Relaxed point defects in InAl3N4 (I-42m)

Each is one defect in a periodic cell, named by the atoms that it adds and removes. Nearby atoms may have rearranged, and its site needn't be the most stable one. Unless it was free, the lattice is the bulk crystal's, which may come from another functional.

One interstitial H atom (Al15HIn5N20), relaxed in r2SCAN with the lattice free:
41
Lattice="6.8341 -2.2785 -4.5056 2.2748 6.834 -4.5097 2.2779 6.8315 4.5074" pbc="T T T"
Al 6.833 4.547 -6.753
Al 9.121 6.845 -6.767
N 5.599 3.517 -5.721
N 8.097 5.582 -5.714
N 10.15 8.071 -5.726
In 6.838 2.271 -4.499
Al 4.563 4.547 -4.513
In 6.839 6.842 -4.522
Al 9.117 9.094 -4.514
Al 9.085 4.584 -4.419
N 5.594 1.02 -3.291
N 3.535 3.507 -3.3
N 8.085 3.51 -3.271
N 5.603 5.574 -3.299
N 3.537 8.08 -3.301
N 8.091 8.071 -3.288
N 10.142 10.127 -3.296
Al 4.561 2.267 -2.252
Al 2.247 4.469 -2.303
Al 4.643 6.862 -2.303
Al 6.83 4.546 -2.24
Al 9.11 6.827 -2.246
Al 6.853 9.102 -2.246
H 2.55 6.568 -1.916
N 3.176 5.936 -1.376
N 3.311 1.246 -1.222
N 1.245 3.297 -1.213
N 5.819 3.282 -1.226
N 7.871 5.791 -1.22
N 5.829 7.848 -1.214
N 5.812 12.408 -1.217
Al 2.294 2.279 -0.006
In 4.574 4.536 0.013
Al 6.846 6.811 0.006
In 4.565 9.092 -0.02
N 3.316 3.284 1.237
N 5.826 5.796 1.238
N 3.327 7.864 1.233
Al 2.296 4.541 2.259
Al 4.57 6.818 2.26
In 2.286 6.825 4.486
